Relaxed crystal structures

BaLa3Te4 (Pm-3m), relaxed in r2SCAN+rVV10:
{"group": "Pm-3m", "cell": {"a": 6.576}, "sites": [["Ba", "1a", 0, 0, 0], ["La", "3c", 0, 0.5, 0.5], ["Te", "1b", 0.5, 0.5, 0.5], ["Te", "3d", 0.5, 0, 0]]}

Ba2La6Te7 (Fm-3m), relaxed in r2SCAN+rVV10:
{"group": "Fm-3m", "cell": {"a": 13.117}, "sites": [["La", "24e", 0.2444, 0, 0], ["Ba", "8c", 0.25, 0.25, 0.25], ["Te", "4a", 0, 0, 0], ["Te", "24d", 0, 0.25, 0.25]]}

K2La6Te7 (Fm-3m), relaxed in r2SCAN+rVV10:
{"group": "Fm-3m", "cell": {"a": 12.97}, "sites": [["La", "24e", 0.2489, 0, 0], ["K", "8c", 0.25, 0.25, 0.25], ["Te", "4a", 0, 0, 0], ["Te", "24d", 0, 0.25, 0.25]]}

LaMg3 (Fm-3m), relaxed in r2SCAN+rVV10:
{"group": "Fm-3m", "cell": {"a": 7.478}, "sites": [["La", "4a", 0, 0, 0], ["Mg", "8c", 0.25, 0.25, 0.25], ["Mg", "4b", 0.5, 0.5, 0.5]]}
